Relaxed crystal structures

Zr2W3B3 (P-3m1), relaxed in r2SCAN:
{"group": "P-3m1", "cell": {"a": 4.858, "c": 10.797}, "sites": [["Zr", "2d", "1/3", "2/3", 0.0885], ["Zr", "2d", "1/3", "2/3", 0.4065], ["W", "1a", 0, 0, 0], ["W", "1b", 0, 0, 0.5], ["W", "2c", 0, 0, 0.243], ["W", "2d", "1/3", "2/3", 0.8118], ["B", "6i", 0.2136, 0.7864, 0.6249]]}

Zr2W3B3 (Cmcm), relaxed in r2SCAN:
{"group": "Cmcm", "cell": {"a": 3.372, "b": 39.04, "c": 3.184}, "sites": [["Zr", "4c", 0, 0.0357, 0.25], ["Zr", "4c", 0, 0.893, 0.25], ["B", "4c", 0, 0.4882, 0.25], ["B", "4c", 0, 0.4406, 0.25], ["B", "4c", 0, 0.5834, 0.25], ["W", "4c", 0, 0.6521, 0.25], ["W", "4c", 0, 0.8102, 0.25], ["W", "4c", 0, 0.7307, 0.25]]}

Zr2W3B3 (P4/mbm), relaxed in r2SCAN:
{"group": "P4/mbm", "cell": {"a": 6.036, "c": 11.703}, "sites": [["W", "2a", 0, 0, 0], ["W", "2b", 0, 0, 0.5], ["Zr", "8k", 0.1742, 0.6742, 0.1508], ["W", "8k", 0.6647, 0.1647, 0.3669], ["B", "4e", 0, 0, 0.2853], ["B", "4g", 0.386, 0.886, 0], ["B", "4h", 0.8786, 0.3786, 0.5]]}

Zr2W3B3 (P2/m), relaxed in r2SCAN:
{"group": "P2/m", "cell": {"a": 5.467, "b": 24.768, "c": 8.307, "beta": 109.35}, "sites": [["B", "2m", 0.3334, 0, 0.0001], ["B", "2m", 0.9331, 0, 0.2001], ["B", "2m", 0.5332, 0, 0.4001], ["B", "2m", 0.1333, 0, 0.6], ["B", "2m", 0.7334, 0, 0.8], ["B", "4o", 0.333, 0.1442, -0.0003], ["B", "4o", 0.9313, 0.1443, 0.1998], ["B", "4o", 0.533, 0.1445, 0.4007], ["B", "4o", 0.1345, 0.1444, 0.5996], ["B", "4o", 0.7346, 0.1441, 0.8006], ["Zr", "2i", 0, 0.072, 0], ["Zr", "4o", 0.5999, 0.0721, 0.2002], ["Zr", "4o", 0.1997, 0.0723, 0.3999], ["Zr", "2i", 0, 0.2157, 0], ["Zr", "4o", 0.5915, 0.2141, 0.1999], ["Zr", "4o", 0.1915, 0.2146, 0.3933], ["W", "4o", 0.2572, 0.3186, 0.1682], ["W", "4o", 0.7619, 0.32, 0.1647], ["W", "4o", 0.2573, 0.3207, 0.5105], ["W", "2i", 0, 0.4098, 0], ["W", "2j", 0.5, 0.4102, 0], ["W", "4o", 0.0007, 0.41, 0.3322], ["W", "4o", 0.5012, 0.4097, 0.3333], ["W", "2n", 0.2498, 0.5, 0.1665], ["W", "2n", 0.7497, 0.5, 0.1664], ["W", "2n", 0.2499, 0.5, 0.4996]]}

Zr5W9B9 (Cmcm), no spin, relaxed in r2SCAN:
{"group": "Cmcm", "cell": {"a": 3.36, "b": 109.697, "c": 3.173}, "sites": [["Zr", "4c", 0, 0.0127, 0.25], ["Zr", "4c", 0, 0.962, 0.25], ["Zr", "4c", 0, 0.0633, 0.25], ["Zr", "4c", 0, 0.9113, 0.25], ["Zr", "4c", 0, 0.1141, 0.25], ["B", "4c", 0, 0.4958, 0.25], ["B", "4c", 0, 0.4789, 0.25], ["B", "4c", 0, 0.5295, 0.25], ["B", "4c", 0, 0.5465, 0.25], ["B", "4c", 0, 0.4451, 0.25], ["B", "4c", 0, 0.4282, 0.25], ["B", "4c", 0, 0.5802, 0.25], ["B", "4c", 0, 0.5972, 0.25], ["B", "4c", 0, 0.3943, 0.25], ["W", "4c", 0, 0.3698, 0.25], ["W", "4c", 0, 0.3418, 0.25], ["W", "4c", 0, 0.3136, 0.25], ["W", "4c", 0, 0.2854, 0.25], ["W", "4c", 0, 0.2571, 0.25], ["W", "4c", 0, 0.1437, 0.25], ["W", "4c", 0, 0.1722, 0.25], ["W", "4c", 0, 0.2005, 0.25], ["W", "4c", 0, 0.2288, 0.25]]}

Zr2W3B3 (C2/m), relaxed in r2SCAN:
{"group": "C2/m", "cell": {"a": 28.927, "b": 3.182, "c": 25.047, "beta": 113.57}, "sites": [["Zr", "4i", 0.0659, 0, 0.0146], ["Zr", "4i", 0.1979, 0, 0.0463], ["Zr", "4i", 0.327, 0, 0.0747], ["Zr", "4i", 0.4558, 0, 0.1018], ["Zr", "4i", 0.5851, 0, 0.1288], ["Zr", "4i", 0.7198, 0, 0.1634], ["Zr", "4i", 0.8546, 0, 0.1973], ["Zr", "4i", 0.9805, 0, 0.2207], ["Zr", "4i", 0.105, 0, 0.2443], ["Zr", "4i", 0.2262, 0, 0.2733], ["B", "4i", 0.5066, 0, 0.038], ["B", "4i", 0.0136, 0, 0.0767], ["B", "4i", 0.0276, 0, 0.1539], ["B", "4i", 0.5353, 0, 0.1938], ["B", "4i", 0.639, 0, 0.0683], ["B", "4i", 0.1457, 0, 0.1066], ["B", "4i", 0.1562, 0, 0.1811], ["B", "4i", 0.6614, 0, 0.2199], ["B", "4i", 0.3756, 0, 0.0094], ["B", "4i", 0.8834, 0, 0.0486], ["B", "4i", 0.8998, 0, 0.1281], ["B", "4i", 0.4084, 0, 0.1679], ["B", "4i", 0.2798, 0, 0.1404], ["B", "4i", 0.7718, 0, 0.102], ["B", "4i", 0.7541, 0, 0.0198], ["W", "4i", 0.3245, 0, 0.2739], ["W", "4i", 0.4403, 0, 0.289], ["W", "4i", 0.5605, 0, 0.3088], ["W", "4i", 0.6808, 0, 0.3315], ["W", "4i", 0.8003, 0, 0.3492], ["W", "4i", 0.9061, 0, 0.3501], ["W", "4i", 0.0193, 0, 0.3652], ["W", "4i", 0.136, 0, 0.3839], ["W", "4i", 0.2548, 0, 0.4055], ["W", "4i", 0.3704, 0, 0.4186], ["W", "4i", 0.4809, 0, 0.4289], ["W", "4i", 0.5948, 0, 0.4443], ["W", "4i", 0.7119, 0, 0.4625], ["W", "4i", 0.8302, 0, 0.4813], ["W", "4i", 0.9446, 0, 0.4943]]}

Zr2W3B3 (C2/m), no spin, relaxed in r2SCAN:
{"group": "C2/m", "cell": {"a": 28.929, "b": 3.181, "c": 25.106, "beta": 113.98}, "sites": [["Zr", "4i", 0.0664, 0, 0.0157], ["Zr", "4i", 0.1985, 0, 0.047], ["Zr", "4i", 0.3269, 0, 0.0737], ["Zr", "4i", 0.4562, 0, 0.101], ["Zr", "4i", 0.5863, 0, 0.13], ["Zr", "4i", 0.7205, 0, 0.1656], ["Zr", "4i", 0.8561, 0, 0.1941], ["Zr", "4i", 0.9811, 0, 0.2205], ["Zr", "4i", 0.1051, 0, 0.2442], ["W", "4i", 0.2222, 0, 0.2739], ["B", "4i", 0.5067, 0, 0.0381], ["B", "4i", 0.014, 0, 0.0767], ["B", "4i", 0.0277, 0, 0.1537], ["B", "4i", 0.5357, 0, 0.1935], ["B", "4i", 0.6401, 0, 0.0697], ["B", "4i", 0.1471, 0, 0.1082], ["B", "4i", 0.158, 0, 0.1836], ["B", "4i", 0.6636, 0, 0.2233], ["B", "4i", 0.3753, 0, 0.0083], ["B", "4i", 0.8833, 0, 0.0475], ["B", "4i", 0.9002, 0, 0.1269], ["B", "4i", 0.4092, 0, 0.1666], ["B", "4i", 0.2804, 0, 0.1405], ["B", "4i", 0.7718, 0, 0.1011], ["B", "4i", 0.7542, 0, 0.0198], ["Zr", "4i", 0.3198, 0, 0.2685], ["W", "4i", 0.4403, 0, 0.2895], ["W", "4i", 0.5608, 0, 0.3089], ["W", "4i", 0.681, 0, 0.3298], ["W", "4i", 0.7955, 0, 0.3486], ["W", "4i", 0.9061, 0, 0.3524], ["W", "4i", 0.0188, 0, 0.3647], ["W", "4i", 0.1357, 0, 0.3838], ["W", "4i", 0.2544, 0, 0.4055], ["W", "4i", 0.3693, 0, 0.4182], ["W", "4i", 0.4807, 0, 0.4291], ["W", "4i", 0.5947, 0, 0.4441], ["W", "4i", 0.7118, 0, 0.462], ["W", "4i", 0.8301, 0, 0.4815], ["W", "4i", 0.9442, 0, 0.4944]]}

Zr2W3B3 (Cmcm), relaxed in r2SCAN:
{"group": "Cmcm", "cell": {"a": 3.368, "b": 195.326, "c": 3.179}, "sites": [["Zr", "4c", 0, 0.0071, 0.25], ["Zr", "4c", 0, 0.9787, 0.25], ["Zr", "4c", 0, 0.0355, 0.25], ["Zr", "4c", 0, 0.9503, 0.25], ["Zr", "4c", 0, 0.064, 0.25], ["Zr", "4c", 0, 0.9218, 0.25], ["Zr", "4c", 0, 0.0924, 0.25], ["Zr", "4c", 0, 0.8933, 0.25], ["Zr", "4c", 0, 0.664, 0.25], ["Zr", "4c", 0, 0.7787, 0.25], ["B", "4c", 0, 0.4976, 0.25], ["B", "4c", 0, 0.4881, 0.25], ["B", "4c", 0, 0.5166, 0.25], ["B", "4c", 0, 0.5261, 0.25], ["B", "4c", 0, 0.4692, 0.25], ["B", "4c", 0, 0.4597, 0.25], ["B", "4c", 0, 0.545, 0.25], ["B", "4c", 0, 0.5545, 0.25], ["B", "4c", 0, 0.4408, 0.25], ["B", "4c", 0, 0.4313, 0.25], ["B", "4c", 0, 0.5734, 0.25], ["B", "4c", 0, 0.5829, 0.25], ["B", "4c", 0, 0.4124, 0.25], ["B", "4c", 0, 0.4028, 0.25], ["B", "4c", 0, 0.602, 0.25], ["W", "4c", 0, 0.6157, 0.25], ["W", "4c", 0, 0.8768, 0.25], ["W", "4c", 0, 0.6314, 0.25], ["W", "4c", 0, 0.8609, 0.25], ["W", "4c", 0, 0.6473, 0.25], ["W", "4c", 0, 0.8451, 0.25], ["W", "4c", 0, 0.8269, 0.25], ["W", "4c", 0, 0.6806, 0.25], ["W", "4c", 0, 0.8112, 0.25], ["W", "4c", 0, 0.6965, 0.25], ["W", "4c", 0, 0.7953, 0.25], ["W", "4c", 0, 0.7122, 0.25], ["W", "4c", 0, 0.7304, 0.25], ["W", "4c", 0, 0.762, 0.25], ["W", "4c", 0, 0.7461, 0.25]]}

Zr2W3B3 (P21/m), relaxed in r2SCAN:
{"group": "P2_1/m", "cell": {"a": 6.47, "b": 3.185, "c": 40.813, "beta": 92.5}, "sites": [["Zr", "2e", 0.8285, 0.25, 0.0183], ["Zr", "2e", 0.4858, 0.75, 0.0549], ["Zr", "2e", 0.1425, 0.25, 0.0911], ["Zr", "2e", 0.7987, 0.75, 0.1282], ["Zr", "2e", 0.4576, 0.25, 0.1658], ["Zr", "2e", 0.1058, 0.75, 0.1981], ["Zr", "2e", 0.7958, 0.25, 0.2397], ["Zr", "2e", 0.3205, 0.25, 0.249], ["B", "2e", 0.4427, 0.25, 0.0061], ["B", "2e", 0.2145, 0.25, 0.0304], ["B", "2e", 0.0998, 0.75, 0.0427], ["B", "2e", 0.8715, 0.75, 0.0671], ["B", "2e", 0.7566, 0.25, 0.0793], ["B", "2e", 0.5287, 0.25, 0.1038], ["B", "2e", 0.4149, 0.75, 0.1161], ["B", "2e", 0.1876, 0.75, 0.1397], ["B", "2e", 0.0711, 0.25, 0.1517], ["B", "2e", 0.8431, 0.25, 0.1767], ["B", "2e", 0.7297, 0.75, 0.1903], ["B", "2e", 0.5115, 0.75, 0.2146], ["W", "2e", 0.0641, 0.75, 0.2887], ["W", "2e", 0.5732, 0.75, 0.2895], ["W", "2e", 0.8291, 0.25, 0.3256], ["W", "2e", 0.3266, 0.25, 0.3267], ["W", "2e", 0.0884, 0.75, 0.3655], ["W", "2e", 0.5888, 0.75, 0.3655], ["W", "2e", 0.8485, 0.25, 0.4034], ["W", "2e", 0.3486, 0.25, 0.4037], ["W", "2e", 0.1094, 0.75, 0.4423], ["W", "2e", 0.6095, 0.75, 0.4422], ["W", "2e", 0.8697, 0.25, 0.4807], ["W", "2e", 0.3695, 0.25, 0.4807]]}

Zr2W3B3 (P21/m), relaxed in r2SCAN:
{"group": "P2_1/m", "cell": {"a": 7.113, "b": 3.194, "c": 46.264, "beta": 89.64}, "sites": [["Zr", "2e", 0.2489, 0.75, 0.0297], ["Zr", "2e", 0.7488, 0.75, 0.0295], ["Zr", "2e", 0.246, 0.25, 0.089], ["Zr", "2e", 0.7463, 0.25, 0.0888], ["Zr", "2e", 0.2431, 0.75, 0.1473], ["Zr", "2e", 0.7444, 0.75, 0.149], ["Zr", "2e", 0.2412, 0.25, 0.2027], ["Zr", "2e", 0.7399, 0.25, 0.2139], ["B", "2e", -0.0003, 0.25, 0.0099], ["B", "2e", 0.4997, 0.25, 0.0099], ["B", "2e", -0.0024, 0.25, 0.0493], ["B", "2e", 0.4981, 0.25, 0.0494], ["B", "2e", -0.0036, 0.75, 0.0692], ["B", "2e", 0.4978, 0.75, 0.0692], ["B", "2e", -0.0071, 0.75, 0.1086], ["B", "2e", 0.4986, 0.75, 0.1087], ["B", "2e", -0.0093, 0.25, 0.1285], ["B", "2e", 0.4989, 0.25, 0.1285], ["B", "2e", -0.0148, 0.25, 0.1682], ["B", "2e", 0.5006, 0.25, 0.1679], ["B", "2e", -0.0123, 0.75, 0.1884], ["B", "2e", 0.4971, 0.75, 0.1882], ["B", "2e", 0.4606, 0.75, 0.2276], ["W", "2e", 0.0727, 0.75, 0.2431], ["W", "2e", 0.3684, 0.25, 0.2614], ["W", "2e", 0.6471, 0.75, 0.2724], ["Zr", "2e", 0.9554, 0.25, 0.2883], ["W", "2e", 0.2645, 0.75, 0.3077], ["W", "2e", 0.5574, 0.25, 0.3214], ["W", "2e", 0.8541, 0.75, 0.3376], ["W", "2e", 0.1573, 0.25, 0.3522], ["W", "2e", 0.4554, 0.75, 0.368], ["W", "2e", 0.7584, 0.25, 0.3818], ["W", "2e", 0.0561, 0.75, 0.3989], ["W", "2e", 0.345, 0.25, 0.4137], ["Zr", "2e", 0.6532, 0.75, 0.43], ["W", "2e", 0.9605, 0.25, 0.4463], ["W", "2e", 0.2492, 0.75, 0.461], ["W", "2e", 0.5481, 0.25, 0.4782], ["W", "2e", 0.8522, 0.75, 0.4922]]}

Zr2W3B3 (Cmcm), relaxed in r2SCAN:
{"group": "Cmcm", "cell": {"a": 3.322, "b": 39.742, "c": 3.182}, "sites": [["W", "4c", 0, 0.0301, 0.25], ["B", "4c", 0, 0.4869, 0.25], ["Zr", "4c", 0, 0.422, 0.25], ["Zr", "4c", 0, 0.6476, 0.25], ["B", "4c", 0, 0.1003, 0.25], ["B", "4c", 0, 0.8763, 0.25], ["W", "4c", 0, 0.8075, 0.25], ["W", "4c", 0, 0.7294, 0.25]]}

Zr5W6B6 (P21/m), no spin, relaxed in r2SCAN:
{"group": "P2_1/m", "cell": {"a": 6.527, "b": 3.207, "c": 22.203, "beta": 92.56}, "sites": [["Zr", "2e", 0.827, 0.75, 0.0341], ["Zr", "2e", 0.4848, 0.25, 0.1031], ["Zr", "2e", 0.1408, 0.75, 0.1637], ["Zr", "2e", 0.8142, 0.25, 0.2329], ["Zr", "2e", 0.0999, 0.75, 0.3195], ["B", "2e", 0.4429, 0.75, 0.011], ["B", "2e", 0.2164, 0.75, 0.0551], ["B", "2e", 0.0997, 0.25, 0.0771], ["B", "2e", 0.872, 0.25, 0.1223], ["B", "2e", 0.7575, 0.75, 0.1468], ["B", "2e", 0.5376, 0.75, 0.1956], ["W", "2e", 0.3708, 0.25, 0.2499], ["W", "2e", 0.5983, 0.75, 0.3224], ["W", "2e", 0.8536, 0.25, 0.3949], ["W", "2e", 0.366, 0.25, 0.3951], ["W", "2e", 0.119, 0.75, 0.4641], ["W", "2e", 0.6206, 0.75, 0.4641]]}
